Relaxed structures: Pm-3m CsHgF3(110) on Pnma SnSe(100)

2 cells of CsHgF3(110) on 3 of SnSe(100), with [001] along [001]; the film is strained by +0.8% and −4.6% in the plane and +2.7% along its normal. The learned potential PET-MAD placed the film on the substrate, for up to three pairs of terminations. DFT then relaxed up to 6 Å on each side of the interface, with the rest of the substrate held and the rest of the film rigid, and the same atoms of each slab alone.

The interface (14 Cs, 42 F, 14 Hg, 24 Se and 24 Sn atoms), relaxed in r2SCAN+rVV10:
118
Lattice="0 4.6081 0 -12.3366 0 0 0 0 60.48" pbc="T T F"
Sn -9.268 4.126 7.788
Sn -5.156 4.126 7.788
Sn -1.044 4.126 7.788
Se -11.324 2.27 8.093
Se -7.212 2.27 8.093
Se -3.1 2.27 8.093
Se -9.27 4.575 10.49
Se -5.158 4.575 10.49
Se -1.046 4.575 10.49
Sn -11.327 1.81 10.793
Sn -7.215 1.81 10.793
Sn -3.103 1.81 10.793
Sn -9.252 2.869 13.552
Sn -5.14 2.869 13.552
Sn -1.028 2.869 13.552
Se -11.309 0.089 13.888
Se -7.196 0.089 13.888
Se -3.084 0.089 13.888
Se -9.252 2.393 16.277
Se -5.14 2.393 16.277
Se -1.028 2.393 16.277
Sn -11.309 0.565 16.613
Sn -7.196 0.565 16.613
Sn -3.084 0.565 16.613
Sn -9.252 4.043 19.295
Sn -5.14 4.043 19.295
Sn -1.028 4.043 19.295
Se -11.309 2.216 19.631
Se -7.196 2.216 19.631
Se -3.084 2.216 19.631
Se -9.252 4.519 22.02
Se -5.14 4.519 22.02
Se -1.028 4.519 22.02
Sn -11.309 1.739 22.356
Sn -7.196 1.739 22.356
Sn -3.084 1.739 22.356
Sn -9.23 2.968 25.132
Se -11.306 0.196 25.237
Se -7.156 0.195 25.237
Sn -5.142 2.973 25.255
Sn -0.979 2.973 25.253
Se -3.061 0.173 25.869
Se -9.226 2.492 27.935
Se -5.183 2.595 28.059
Se -0.934 2.597 28.058
Sn -11.23 0.581 28.154
Sn -7.219 0.581 28.155
Sn -3.057 1.073 28.379
F -11.172 0.898 30.331
F -7.247 0.9 30.332
Hg -3.044 0.701 31.097
Hg -9.21 0.882 31.504
F -3.042 3.037 31.598
F -9.21 3.184 31.648
Cs -12.318 3.134 31.774
Cs -6.104 3.136 31.778
F -4.522 0.78 32.939
F -1.561 0.779 32.935
F -10.723 0.838 33.229
F -7.696 0.838 33.229
Hg -6.056 0.809 34.726
Hg -0.023 0.808 34.726
Cs -3.04 3.094 34.666
F -6.069 3.113 34.822
F -0.01 3.112 34.819
Cs -9.208 3.126 34.851
F -10.749 0.808 36.382
F -7.665 0.808 36.382
F -4.58 0.808 36.382
F -1.496 0.808 36.382
Hg -9.207 0.808 38.041
Hg -3.038 0.808 38.041
Cs -12.291 3.112 38.041
F -9.207 3.112 38.041
Cs -6.123 3.112 38.041
F -3.038 3.112 38.041
F -10.749 0.808 39.701
F -7.665 0.808 39.701
F -4.58 0.808 39.701
F -1.496 0.808 39.701
Hg -12.291 0.808 41.361
Hg -6.123 0.808 41.361
F -12.291 3.112 41.361
Cs -9.207 3.112 41.361
F -6.123 3.112 41.361
Cs -3.038 3.112 41.361
F -10.749 0.808 43.02
F -7.665 0.808 43.02
F -4.58 0.808 43.02
F -1.496 0.808 43.02
Hg -9.207 0.808 44.68
Hg -3.038 0.808 44.68
Cs -12.291 3.112 44.68
F -9.207 3.112 44.68
Cs -6.123 3.112 44.68
F -3.038 3.112 44.68
F -10.749 0.808 46.339
F -7.665 0.808 46.339
F -4.58 0.808 46.339
F -1.496 0.808 46.339
Hg -12.235 0.814 47.995
Hg -6.066 0.814 47.995
F -12.206 3.114 47.987
Cs -9.175 3.115 47.979
F -6.038 3.114 47.987
Cs -3.007 3.115 47.979
F -7.698 0.804 49.469
F -1.529 0.804 49.469
F -10.8 0.805 49.89
F -4.632 0.805 49.89
F -9.495 3.107 51.191
Cs -6.298 3.112 51.227
F -3.326 3.107 51.191
Cs -0.13 3.112 51.227
Hg -9.213 0.808 51.334
Hg -3.045 0.808 51.334
F -7.561 0.812 52.594
F -1.393 0.812 52.594

The strained slab of Pm-3m CsHgF3(110) alone (14 Cs, 42 F and 14 Hg atoms), relaxed in r2SCAN+rVV10:
70
Lattice="0 4.6081 0 -12.3366 0 0 0 0 35.84" pbc="T T F"
F -7.565 0.801 6.71
F -1.393 0.8 6.714
Hg -9.2 0.799 7.976
Hg -3.031 0.799 7.976
Cs -6.28 3.104 8.06
Cs -0.111 3.104 8.065
F -9.45 3.103 8.169
F -3.284 3.103 8.165
F -10.828 0.799 9.374
F -4.662 0.799 9.372
F -7.7 0.8 9.833
F -1.533 0.799 9.836
Hg -12.215 0.801 11.284
Hg -6.047 0.801 11.284
F -12.187 3.104 11.302
Cs -9.151 3.105 11.311
F -6.018 3.105 11.303
Cs -2.984 3.103 11.312
F -10.735 0.799 12.943
F -7.651 0.799 12.943
F -4.567 0.799 12.943
F -1.483 0.799 12.943
Hg -9.193 0.799 14.602
Hg -3.025 0.799 14.602
Cs -12.277 3.103 14.602
F -9.193 3.103 14.602
Cs -6.109 3.103 14.602
F -3.025 3.103 14.602
F -10.735 0.799 16.262
F -7.651 0.799 16.262
F -4.567 0.799 16.262
F -1.483 0.799 16.262
Hg -12.277 0.799 17.922
Hg -6.109 0.799 17.922
F -12.277 3.103 17.922
Cs -9.193 3.103 17.922
F -6.109 3.103 17.922
Cs -3.025 3.103 17.922
F -10.735 0.799 19.581
F -7.651 0.799 19.581
F -4.567 0.799 19.581
F -1.483 0.799 19.581
Hg -9.193 0.799 21.241
Hg -3.025 0.799 21.241
Cs -12.277 3.103 21.241
F -9.193 3.103 21.241
Cs -6.109 3.103 21.241
F -3.025 3.103 21.241
F -10.735 0.799 22.901
F -7.651 0.799 22.901
F -4.567 0.799 22.901
F -1.483 0.799 22.901
F -12.193 3.105 24.548
Cs -9.162 3.107 24.54
F -6.025 3.105 24.548
Cs -2.993 3.107 24.54
Hg -12.221 0.806 24.556
Hg -6.053 0.806 24.556
F -7.684 0.796 26.03
F -1.516 0.796 26.03
F -10.787 0.797 26.452
F -4.619 0.797 26.452
F -9.481 3.099 27.752
Cs -6.285 3.104 27.788
F -3.313 3.099 27.752
Cs -0.116 3.104 27.788
Hg -9.2 0.799 27.895
Hg -3.031 0.799 27.895
F -7.548 0.804 29.155
F -1.379 0.804 29.155
